Relaxed surfaces of Ba5Cr5O14 (P-3m1)

Miller indices refer to the conventional cell with roughly a = 5.8 Å, c = 12.2 Å. A slab's termination, or an adsorbate's site, needn't be the most stable one. Unless it was free, the lattice is the bulk crystal's, which may come from another functional.

A (0001) slab with Ba4Cr5O12 beyond the crystal's formula (9 Ba, 10 Cr and 26 O atoms, net moment 2 μB), relaxed in r2SCAN:
45
Lattice="5.7297 0 0 -2.8649 4.9621 0 0 0 36.5097" pbc="T T F"
Cr 2.865 1.654 8.214
O 1.445 0.834 8.515
O 4.285 0.834 8.515
O 2.865 3.294 8.515
Ba 0 3.308 9.106
Cr 0 0 9.747
O 0 1.506 10.936
O -1.561 4.209 10.936
O 1.561 4.209 10.936
Ba 2.865 1.654 11.52
Cr 0 0 12.243
Ba 0 3.308 13.238
O 1.298 0.75 13.503
O 4.431 0.75 13.503
O 2.865 3.463 13.503
Cr 0 0 14.758
Ba 2.865 1.654 15.504
O 0 1.659 15.958
O -1.428 4.133 15.958
O 1.428 4.133 15.958
Cr 0 3.308 16.648
O 2.865 1.654 18.176
Ba 0 0 18.255
O 0 3.308 18.333
Cr 2.865 1.654 19.861
O 1.437 0.829 20.552
O 4.293 0.829 20.552
O 2.865 3.303 20.552
Ba 0 3.308 21.005
Cr 0 0 21.752
O 0 1.499 23.006
O -1.566 4.212 23.006
O 1.566 4.212 23.006
Ba 2.865 1.654 23.272
Cr 0 0 24.267
Ba 0 3.308 24.99
O 1.304 0.753 25.574
O 4.426 0.753 25.574
O 2.865 3.457 25.574
Cr 0 0 26.762
Ba 2.865 1.654 27.404
O 0 1.668 27.995
O -1.42 4.128 27.995
O 1.42 4.128 27.995
Cr 0 3.308 28.296

A (0001) slab with Ba5Cr5O12 beyond the crystal's formula (20 Ba, 20 Cr and 54 O atoms, net moment 4 μB), relaxed in r2SCAN:
94
Lattice="5.7297 0 0 0 9.9242 0 0 0 39.8667" pbc="T T F"
O 0 6.243 7.893
Ba 2.865 5.338 8.15
Cr 0 6.66 9.565
Cr 2.865 1.711 9.738
O 2.865 3.498 9.905
O 1.476 5.883 10.228
O 4.254 5.883 10.228
O 0 8.293 10.2
O 1.417 0.908 10.261
O 4.312 0.908 10.261
Ba 0 3.326 10.824
Ba 2.865 8.359 10.834
Cr 0 0.033 11.409
Cr 2.865 5.023 11.445
O 1.568 4.213 12.64
O 4.162 4.213 12.64
O 0 1.523 12.69
O 2.865 6.488 12.692
O 1.302 9.19 12.671
O 4.428 9.19 12.671
Ba 2.865 1.647 13.149
Ba 0 6.645 13.086
Cr 0 0.012 13.937
Cr 2.865 4.963 13.937
Ba 0 3.321 14.857
Ba 2.865 8.268 14.866
O 1.301 0.755 15.203
O 4.429 0.755 15.203
O 2.865 3.461 15.194
O 1.563 5.711 15.194
O 4.166 5.711 15.194
O 0 8.429 15.188
Cr 0 0.002 16.436
Cr 2.865 4.962 16.433
Ba 2.865 1.656 17.165
Ba 0 6.616 17.154
O 0 1.661 17.661
O 1.425 4.13 17.654
O 4.305 4.13 17.654
O 2.865 6.624 17.653
O 1.44 9.091 17.654
O 4.29 9.091 17.654
Cr 0 3.309 18.322
Cr 2.865 8.269 18.32
Ba 0 0 19.933
O 2.865 1.656 19.866
Ba 2.865 4.962 19.933
O 0 6.612 19.864
O 0 3.312 20.003
O 2.865 8.268 20.001
Cr 2.865 1.656 21.547
Cr 0 6.616 21.544
O 1.44 0.833 22.213
O 4.29 0.833 22.213
O 2.865 3.301 22.214
O 1.425 5.794 22.213
O 4.305 5.794 22.213
O 0 8.263 22.206
Ba 0 3.308 22.713
Ba 2.865 8.269 22.702
Cr 2.865 4.962 23.433
Cr 0 9.922 23.431
O 0 1.496 24.679
O 1.563 4.214 24.672
O 4.166 4.214 24.672
O 2.865 6.463 24.673
O 1.301 9.169 24.664
O 4.429 9.169 24.664
Ba 2.865 1.657 25.001
Ba 0 6.603 25.01
Cr 2.865 4.961 25.929
Cr 0 9.912 25.929
Ba 2.865 8.278 26.718
Ba 0 3.279 26.781
O 1.302 0.734 27.196
O 4.428 0.734 27.196
O 2.865 3.437 27.175
O 1.568 5.711 27.227
O 4.162 5.711 27.227
O 0 8.401 27.177
Cr 2.865 4.902 28.422
Cr 0 9.892 28.458
Ba 2.865 1.566 29.033
Ba 0 6.598 29.043
O 1.476 4.041 29.639
O 4.254 4.041 29.639
O 1.417 9.016 29.605
O 4.312 9.016 29.605
O 0 1.631 29.667
O 2.865 6.426 29.962
Cr 2.865 8.213 30.128
Cr 0 3.264 30.302
Ba 2.865 4.586 31.717
O 0 3.681 31.973

A (0001) slab (10 Ba, 10 Cr and 28 O atoms), relaxed in r2SCAN:
48
Lattice="5.7297 0 0 0 9.9242 0 0 0 27.8986" pbc="T T F"
O 2.865 2.264 7.991
O 0 5.975 7.982
Ba 2.865 4.861 8.209
Cr 2.865 1.728 9.563
Cr 0 6.508 9.592
O 0 8.183 10.14
O 1.486 0.879 10.174
O 4.244 0.879 10.174
O 1.466 5.762 10.309
O 4.264 5.762 10.309
O 2.865 3.298 10.399
Ba 2.865 8.282 10.735
Ba 0 3.297 10.859
Cr 0 9.906 11.31
Cr 2.865 4.973 11.583
O 0 1.482 12.587
O 1.297 9.165 12.567
O 4.433 9.165 12.567
O 1.551 4.217 12.789
O 4.179 4.217 12.789
O 2.865 6.489 12.769
Ba 2.865 1.649 13.026
Ba 0 6.621 13.079
Cr 0 9.913 13.837
Cr 2.865 4.973 14.061
Ba 2.865 8.266 14.82
Ba 0 3.313 14.873
O 1.314 0.745 15.109
O 4.416 0.745 15.109
O 0 8.398 15.13
O 2.865 3.48 15.312
O 1.568 5.721 15.332
O 4.162 5.721 15.332
Cr 0 9.914 16.315
Cr 2.865 4.98 16.588
Ba 2.865 1.665 17.039
Ba 0 6.604 17.164
O 0 1.664 17.5
O 1.399 9.125 17.589
O 4.33 9.125 17.589
O 1.379 4.083 17.724
O 4.351 4.083 17.724
O 2.865 6.703 17.759
Cr 0 3.234 18.336
Cr 2.865 8.379 18.307
Ba 0 0.101 19.689
O 0 2.698 19.907
O 2.865 8.911 19.916

A (0001) slab with Ba3Cr2O8 beyond the crystal's formula (8 Ba, 7 Cr and 22 O atoms, net moment 2 μB), relaxed in r2SCAN:
37
Lattice="5.7297 0 0 -2.8649 4.9621 0 0 0 33.336" pbc="T T F"
Ba 2.865 1.654 8.137
O 0 1.734 8.509
O -1.364 4.095 8.509
O 1.364 4.095 8.509
Cr 0 3.308 9.099
O 2.865 1.654 10.55
Ba 0 0 10.696
O 0 3.308 10.758
Cr 2.865 1.654 12.29
O 1.433 0.828 12.937
O 4.296 0.828 12.937
O 2.865 3.307 12.937
Ba 0 3.308 13.494
Cr 0 0 14.173
O 0 1.5 15.412
O -1.566 4.212 15.412
O 1.566 4.212 15.412
Ba 2.865 1.654 15.785
Cr 0 0 16.668
Ba 0 3.308 17.551
O 1.299 0.75 17.924
O 4.431 0.75 17.924
O 2.865 3.462 17.924
Cr 0 0 19.163
Ba 2.865 1.654 19.842
O 0 1.655 20.399
O -1.432 4.135 20.399
O 1.432 4.135 20.399
Cr 0 3.308 21.046
Ba 0 0 22.64
O 2.865 1.654 22.578
O 0 3.308 22.786
Cr 2.865 1.654 24.237
O 1.501 0.867 24.827
O 4.228 0.867 24.827
O 2.865 3.229 24.827
Ba 0 3.308 25.199

A (0001) slab with Ba2O2 beyond the crystal's formula (12 Ba, 10 Cr and 30 O atoms), relaxed in r2SCAN:
52
Lattice="5.7297 0 0 0 9.9242 0 0 0 27.8986" pbc="T T F"
O 3.104 1.495 7.887
O 0.409 6.259 7.915
Ba 5.231 9.735 8.111
Ba 2.757 5.412 8.168
O 4.007 7.615 8.52
Cr 5.496 6.735 9.433
Cr 2.796 1.673 9.541
O 1.286 0.903 10.095
O 2.786 3.357 10.139
O 0.118 8.3 10.248
O 4.175 0.83 10.328
O 4.34 5.703 10.332
O 1.383 5.841 10.351
Ba 5.697 3.371 10.817
Ba 2.796 8.25 10.793
Cr 2.782 4.97 11.449
Cr 5.702 0.039 11.456
O 5.691 1.524 12.701
O 1.53 4.208 12.724
O 4.108 4.186 12.746
O 2.867 6.443 12.743
O 1.307 9.242 12.703
O 4.45 9.153 12.708
Ba 0.007 6.613 12.947
Ba 2.858 1.651 13.059
Cr 0 0 13.949
Cr 2.865 4.962 13.949
Ba 2.872 8.273 14.84
Ba 5.723 3.311 14.951
O 4.423 0.682 15.195
O 1.28 0.771 15.19
O 2.863 3.482 15.156
O 1.622 5.739 15.152
O 4.2 5.717 15.174
O 0.039 8.4 15.197
Cr 2.948 4.954 16.449
Cr 0.028 9.885 16.443
Ba 2.933 1.674 17.106
Ba 0.033 6.553 17.082
O 4.347 4.084 17.548
O 1.39 4.221 17.567
O 1.555 9.094 17.571
O 5.612 1.624 17.651
O 2.943 6.567 17.76
O 4.444 9.021 17.803
Cr 2.934 8.251 18.358
Cr 0.233 3.189 18.465
O 1.723 2.309 19.378
Ba 2.973 4.512 19.73
Ba 0.499 0.189 19.788
O 5.321 3.665 19.984
O 2.625 8.429 20.012

A (0001) slab with Ba4Cr2O8 beyond the crystal's formula (14 Ba, 12 Cr and 36 O atoms, net moment 4 μB), relaxed in r2SCAN:
62
Lattice="5.7297 0 0 0 9.9242 0 0 0 33.336" pbc="T T F"
Ba 0 6.724 8.138
O 2.865 6.459 8.485
O 1.398 8.767 8.667
O 4.331 8.767 8.667
Cr 2.865 8.077 9.14
O 0 6.04 10.538
O 2.865 1.995 10.581
Ba 0 9.913 10.658
Ba 2.865 5.055 10.832
O 2.865 7.938 10.829
Cr 2.865 1.717 12.249
Cr 0 6.538 12.245
O 0 8.246 12.739
O 1.41 0.847 12.855
O 4.32 0.847 12.855
O 2.865 3.33 13.019
O 1.424 5.77 12.97
O 4.306 5.77 12.97
Ba 2.865 8.29 13.472
Ba 0 3.295 13.558
Cr 0 0.019 14.13
Cr 2.865 4.956 14.207
O 0 1.502 15.382
O 1.551 4.205 15.42
O 4.178 4.205 15.42
O 2.865 6.475 15.412
O 1.292 9.178 15.37
O 4.437 9.178 15.37
Ba 2.865 1.65 15.804
Ba 0 6.619 15.771
Cr 0 0 16.668
Cr 2.865 4.962 16.668
Ba 2.865 8.274 17.532
Ba 0 3.305 17.565
O 2.865 3.45 17.924
O 1.551 5.719 17.916
O 4.178 5.719 17.916
O 1.292 0.746 17.966
O 4.437 0.746 17.966
O 0 8.423 17.954
Cr 2.865 4.968 19.129
Cr 0 9.905 19.206
Ba 0 6.63 19.778
Ba 2.865 1.634 19.864
O 2.865 6.595 20.317
O 1.424 4.155 20.366
O 4.306 4.155 20.366
O 1.41 9.078 20.481
O 4.32 9.078 20.481
O 0 1.678 20.597
Cr 0 3.386 21.091
Cr 2.865 8.207 21.087
O 2.865 1.986 22.507
Ba 2.865 4.869 22.504
Ba 0 0.011 22.678
O 0 3.884 22.798
O 2.865 7.93 22.754
Cr 2.865 1.847 24.196
O 1.398 1.157 24.669
O 4.331 1.157 24.669
O 2.865 3.465 24.851
Ba 0 3.2 25.198
